Relaxed structures: Fm-3m NaF(100) on R-3m NaLuS2(0001)

10 cells of NaF(100) on 8 of NaLuS2(0001), with [011] along [1-100]; the film is strained by +4.1% and −3.8% in the plane and +0.1% along its normal. The learned potential PET-MAD placed the film on the substrate, for up to three pairs of terminations. DFT then relaxed up to 6 Å on each side of the interface, with the rest of the substrate held and the rest of the film rigid, and the same atoms of each slab alone.

The interface (80 F, 24 Lu, 104 Na and 48 S atoms), relaxed in r2SCAN+rVV10:
256
Lattice="-5.7972 -3.347 0 7.7297 -13.3882 0 0 0 50.4" pbc="T T F"
Na 3.839 -13.402 6.715
Na 1.907 -10.055 6.715
Na -0.026 -6.708 6.715
Na -1.958 -3.361 6.715
S 1.925 -14.506 8.126
S -0.008 -11.159 8.126
S 3.867 -11.154 8.084
S -1.94 -7.812 8.126
S 1.935 -7.807 8.084
S -3.872 -4.465 8.126
S 0.002 -4.46 8.084
S -1.93 -1.113 8.084
Lu 3.841 -15.63 9.611
Lu 1.908 -12.283 9.611
Lu 5.81 -12.266 9.583
Lu -0.024 -8.936 9.611
Lu 3.878 -8.919 9.583
Lu -1.957 -5.589 9.611
Lu 1.946 -5.572 9.583
Lu 0.013 -2.224 9.583
S 3.877 -13.379 11.079
S 1.944 -10.032 11.079
S 5.783 -10.048 11.086
S 0.012 -6.685 11.079
S 3.851 -6.701 11.086
S 1.918 -3.354 11.086
S -1.92 -3.338 11.079
S -0.014 -0.007 11.086
Na 1.932 -14.504 12.861
Na 0 -11.157 12.861
Na 3.865 -11.157 12.861
Na -1.932 -7.81 12.861
Na 1.932 -7.81 12.861
Na -3.865 -4.463 12.861
Na 0 -4.463 12.861
Na -1.932 -1.116 12.861
S 1.932 -12.273 14.652
S 5.797 -12.273 14.652
S 0 -8.925 14.652
S 3.865 -8.925 14.652
S -1.932 -5.578 14.652
S 1.932 -5.578 14.652
S -3.865 -2.231 14.652
S 0 -2.231 14.652
Lu 3.865 -13.388 16.13
Lu 1.932 -10.041 16.13
Lu 5.797 -10.041 16.13
Lu 0 -6.694 16.13
Lu 3.865 -6.694 16.13
Lu -1.932 -3.347 16.13
Lu 1.932 -3.347 16.13
Lu 0 0 16.13
S 1.932 -14.504 17.608
S 0 -11.157 17.608
S 3.865 -11.157 17.608
S -1.932 -7.81 17.608
S 1.932 -7.81 17.608
S -3.865 -4.463 17.608
S 0 -4.463 17.608
S -1.932 -1.116 17.608
Na 1.932 -12.273 19.4
Na 5.797 -12.273 19.4
Na 0 -8.925 19.4
Na 3.865 -8.925 19.4
Na -1.932 -5.578 19.4
Na 1.932 -5.578 19.4
Na -3.865 -2.231 19.4
Na 0 -2.231 19.4
S 1.936 -16.728 21.203
S 0.006 -13.387 21.205
S 3.861 -13.392 21.221
S -1.922 -10.046 21.204
S 1.929 -10.046 21.221
S -3.853 -6.691 21.198
S 0 -6.701 21.218
S -1.936 -3.348 21.217
Lu 1.913 -14.509 22.696
Lu 5.816 -14.485 22.683
Lu -0.012 -11.174 22.698
Lu 3.886 -11.146 22.688
Lu -1.943 -7.832 22.68
Lu 1.96 -7.808 22.685
Lu -3.887 -4.466 22.679
Lu 0.027 -4.45 22.665
S 3.847 -15.627 24.175
S 1.919 -12.283 24.164
S 5.819 -12.259 24.179
S -0.012 -8.941 24.177
S 3.888 -8.918 24.18
S -1.958 -5.595 24.156
S 1.958 -5.567 24.161
S 0.025 -2.219 24.16
Na 0.017 -6.662 25.465
Na -1.894 -3.351 25.462
Na 3.907 -13.354 25.57
Na 1.99 -10.029 25.582
F 4.623 -14.161 27.548
F 3.112 -11.558 27.488
F 1.62 -8.959 27.545
Na 2.383 -6.672 27.511
Na 0.826 -3.961 27.497
Na -0.744 -1.257 27.51
Na 5.441 -11.977 27.581
Na 3.92 -9.34 27.586
Na -0.657 -8.477 27.649
F 0.063 -6.233 27.573
Na -2.231 -5.728 27.598
F -1.522 -3.488 27.575
Na -3.826 -2.987 27.641
F -2.804 -7.87 27.716
F -4.374 -5.15 27.714
F 1.775 -15.866 27.773
Na 2.336 -13.743 27.753
F 0.23 -13.228 27.819
Na 0.835 -11.146 27.759
F -1.282 -10.572 27.778
Na 4.699 -14.214 29.901
F 5.347 -12.051 29.937
Na 3.154 -11.537 29.916
F 3.806 -9.381 29.939
Na 1.609 -8.86 29.903
F -0.603 -8.368 29.933
Na -2.848 -7.863 29.929
F 2.266 -6.7 29.906
Na 0.061 -6.183 29.883
F -2.155 -5.677 29.915
Na -4.395 -5.182 29.928
F 0.723 -4.014 29.89
Na -1.486 -3.504 29.882
F -3.71 -2.987 29.931
F -0.831 -1.336 29.904
Na 1.779 -15.905 29.978
F 2.472 -13.703 29.974
Na 0.223 -13.23 30.017
F 0.936 -11.044 29.977
Na -1.317 -10.544 29.982
F 1.786 -15.888 32.237
F 4.69 -14.214 32.223
Na 2.472 -13.708 32.233
Na 5.356 -12.046 32.227
F 3.143 -11.534 32.23
Na 0.924 -11.026 32.234
F -1.306 -10.532 32.239
Na 3.806 -9.361 32.228
F 1.596 -8.854 32.223
Na -0.623 -8.348 32.213
F -2.849 -7.854 32.219
Na 2.263 -6.68 32.209
F 0.051 -6.176 32.214
Na -2.168 -5.674 32.202
F -4.396 -5.175 32.218
Na 0.722 -4.005 32.197
F -1.494 -3.502 32.213
Na -3.712 -2.999 32.212
Na -0.824 -1.335 32.208
F 0.238 -13.212 32.253
Na 1.781 -15.875 34.508
Na 4.68 -14.201 34.508
F 2.458 -13.699 34.508
Na 0.236 -13.197 34.508
F 5.356 -12.026 34.508
Na 3.134 -11.524 34.508
F 0.912 -11.022 34.508
Na -1.311 -10.52 34.508
F 3.81 -9.348 34.508
Na 1.588 -8.846 34.508
F -0.634 -8.344 34.508
Na -2.856 -7.842 34.508
F 2.264 -6.67 34.508
Na 0.042 -6.168 34.508
F -2.18 -5.666 34.508
Na -4.402 -5.164 34.508
F 0.719 -3.993 34.508
Na -1.504 -3.491 34.508
F -3.726 -2.989 34.508
F -0.827 -1.315 34.508
F 1.781 -15.875 36.783
F 4.68 -14.201 36.783
Na 2.458 -13.699 36.783
F 0.236 -13.197 36.783
Na 5.356 -12.026 36.783
F 3.134 -11.524 36.783
Na 0.912 -11.022 36.783
F -1.311 -10.52 36.783
Na 3.81 -9.348 36.783
F 1.588 -8.846 36.783
Na -0.634 -8.344 36.783
F -2.856 -7.842 36.783
Na 2.264 -6.67 36.783
F 0.042 -6.168 36.783
Na -2.18 -5.666 36.783
F -4.402 -5.164 36.783
Na 0.719 -3.993 36.783
F -1.504 -3.491 36.783
Na -3.726 -2.989 36.783
Na -0.827 -1.315 36.783
Na 1.781 -15.875 39.058
Na 4.68 -14.201 39.058
F 2.458 -13.699 39.058
Na 0.236 -13.197 39.058
F 5.356 -12.026 39.058
Na 3.134 -11.524 39.058
F 0.912 -11.022 39.058
Na -1.311 -10.52 39.058
F 3.81 -9.348 39.058
Na 1.588 -8.846 39.058
F -0.634 -8.344 39.058
Na -2.856 -7.842 39.058
F 2.264 -6.67 39.058
Na 0.042 -6.168 39.058
F -2.18 -5.666 39.058
Na -4.402 -5.164 39.058
F 0.719 -3.993 39.058
Na -1.504 -3.491 39.058
F -3.726 -2.989 39.058
F -0.827 -1.315 39.058
F 1.787 -15.871 41.343
F 4.685 -14.197 41.343
Na 2.463 -13.696 41.349
F 0.241 -13.193 41.343
Na 5.362 -12.022 41.349
F 3.139 -11.52 41.343
Na 0.917 -11.018 41.349
F -1.305 -10.516 41.343
Na 3.816 -9.345 41.349
F 1.594 -8.842 41.343
Na -0.629 -8.341 41.349
F -2.851 -7.838 41.343
Na 2.27 -6.667 41.349
F 0.048 -6.165 41.343
Na -2.175 -5.663 41.349
F -4.397 -5.161 41.343
Na 0.724 -3.99 41.349
F -1.498 -3.487 41.343
Na -3.721 -2.985 41.349
Na -0.822 -1.312 41.349
Na 1.782 -15.876 43.62
Na 4.68 -14.202 43.62
Na 0.236 -13.198 43.62
Na 3.134 -11.525 43.62
Na -1.31 -10.52 43.62
Na 1.589 -8.847 43.62
Na -2.856 -7.843 43.62
Na 0.043 -6.169 43.62
Na -4.402 -5.165 43.62
Na -1.503 -3.492 43.62
F 2.459 -13.699 43.655
F 5.357 -12.025 43.655
F 0.913 -11.021 43.655
F 3.811 -9.348 43.655
F -0.633 -8.344 43.655
F 2.265 -6.67 43.655
F -2.179 -5.666 43.655
F 0.72 -3.993 43.655
F -3.725 -2.989 43.655
F -0.826 -1.315 43.655

The strained slab of Fm-3m NaF(100) alone (80 F and 80 Na atoms), relaxed in r2SCAN+rVV10:
160
Lattice="-5.7972 -3.347 0 7.7297 -13.3882 0 0 0 30.24" pbc="T T F"
F 1.793 -15.903 7.121
F 4.691 -14.229 7.121
Na 2.469 -13.728 7.137
F 0.247 -13.225 7.121
Na 5.368 -12.054 7.138
F 3.146 -11.552 7.121
Na 0.923 -11.05 7.138
F -1.3 -10.548 7.12
Na 3.821 -9.377 7.137
F 1.599 -8.874 7.121
Na -0.623 -8.372 7.137
F -2.845 -7.87 7.12
Na 2.275 -6.699 7.137
F 0.054 -6.197 7.12
Na -2.168 -5.694 7.138
F -4.39 -5.192 7.121
Na 0.731 -4.021 7.137
F -1.492 -3.519 7.12
Na -3.713 -3.017 7.137
Na -0.815 -1.343 7.138
Na 1.793 -15.904 9.413
Na 4.691 -14.229 9.414
F 2.469 -13.727 9.418
Na 0.247 -13.225 9.414
F 5.368 -12.054 9.418
Na 3.145 -11.551 9.414
F 0.923 -11.049 9.417
Na -1.3 -10.548 9.413
F 3.822 -9.376 9.418
Na 1.599 -8.873 9.414
F -0.623 -8.373 9.417
Na -2.845 -7.87 9.413
F 2.276 -6.699 9.417
Na 0.055 -6.199 9.415
F -2.168 -5.695 9.417
Na -4.392 -5.193 9.416
F 0.73 -4.022 9.418
Na -1.492 -3.52 9.413
F -3.714 -3.017 9.417
F -0.816 -1.344 9.418
F 1.793 -15.902 11.703
F 4.692 -14.229 11.703
Na 2.47 -13.728 11.703
F 0.247 -13.225 11.704
Na 5.369 -12.054 11.704
F 3.146 -11.552 11.703
Na 0.923 -11.049 11.704
F -1.299 -10.547 11.704
Na 3.822 -9.376 11.704
F 1.6 -8.874 11.703
Na -0.622 -8.372 11.705
F -2.844 -7.869 11.703
Na 2.277 -6.699 11.704
F 0.055 -6.197 11.703
Na -2.167 -5.695 11.704
F -4.39 -5.192 11.704
Na 0.731 -4.021 11.704
F -1.491 -3.519 11.704
Na -3.714 -3.017 11.703
Na -0.816 -1.343 11.704
Na 1.793 -15.902 13.989
Na 4.692 -14.229 13.989
F 2.47 -13.727 13.989
Na 0.248 -13.225 13.989
F 5.368 -12.053 13.989
Na 3.146 -11.551 13.989
F 0.924 -11.049 13.989
Na -1.298 -10.547 13.989
F 3.822 -9.376 13.989
Na 1.6 -8.873 13.989
F -0.622 -8.371 13.989
Na -2.844 -7.869 13.989
F 2.277 -6.698 13.989
Na 0.054 -6.196 13.989
F -2.168 -5.694 13.989
Na -4.39 -5.192 13.989
F 0.731 -4.02 13.989
Na -1.492 -3.518 13.989
F -3.714 -3.016 13.989
F -0.815 -1.343 13.989
F 1.793 -15.902 16.265
F 4.692 -14.229 16.265
Na 2.47 -13.727 16.265
F 0.248 -13.225 16.265
Na 5.368 -12.053 16.265
F 3.146 -11.551 16.265
Na 0.924 -11.049 16.265
F -1.298 -10.547 16.265
Na 3.822 -9.376 16.265
F 1.6 -8.873 16.265
Na -0.622 -8.371 16.265
F -2.844 -7.869 16.265
Na 2.277 -6.698 16.265
F 0.054 -6.196 16.265
Na -2.168 -5.694 16.265
F -4.39 -5.192 16.265
Na 0.731 -4.02 16.265
F -1.492 -3.518 16.265
Na -3.714 -3.016 16.265
Na -0.815 -1.343 16.265
Na 1.793 -15.902 18.54
Na 4.692 -14.229 18.54
F 2.47 -13.727 18.54
Na 0.248 -13.225 18.54
F 5.368 -12.053 18.54
Na 3.146 -11.551 18.54
F 0.924 -11.049 18.54
Na -1.298 -10.547 18.54
F 3.822 -9.376 18.54
Na 1.6 -8.873 18.54
F -0.622 -8.371 18.54
Na -2.844 -7.869 18.54
F 2.277 -6.698 18.54
Na 0.054 -6.196 18.54
F -2.168 -5.694 18.54
Na -4.39 -5.192 18.54
F 0.731 -4.02 18.54
Na -1.492 -3.518 18.54
F -3.714 -3.016 18.54
F -0.815 -1.343 18.54
F 1.799 -15.898 20.825
F 4.698 -14.225 20.825
Na 2.475 -13.723 20.831
F 0.253 -13.221 20.825
Na 5.374 -12.05 20.831
F 3.152 -11.547 20.825
Na 0.929 -11.046 20.831
F -1.293 -10.543 20.825
Na 3.828 -9.372 20.831
F 1.606 -8.87 20.825
Na -0.617 -8.368 20.831
F -2.839 -7.865 20.825
Na 2.282 -6.694 20.831
F 0.06 -6.192 20.825
Na -2.163 -5.69 20.831
F -4.385 -5.188 20.825
Na 0.736 -4.017 20.831
F -1.486 -3.514 20.825
Na -3.709 -3.013 20.831
Na -0.81 -1.339 20.831
Na 1.794 -15.903 23.102
Na 4.692 -14.229 23.102
F 2.471 -13.726 23.137
Na 0.248 -13.225 23.102
F 5.369 -12.053 23.137
Na 3.147 -11.552 23.102
F 0.925 -11.049 23.137
Na -1.298 -10.548 23.102
F 3.823 -9.375 23.137
Na 1.601 -8.874 23.102
F -0.621 -8.371 23.137
Na -2.844 -7.87 23.102
F 2.278 -6.698 23.137
Na 0.055 -6.197 23.102
F -2.167 -5.694 23.137
Na -4.39 -5.192 23.102
F 0.732 -4.02 23.137
Na -1.491 -3.519 23.102
F -3.713 -3.016 23.137
F -0.814 -1.342 23.137
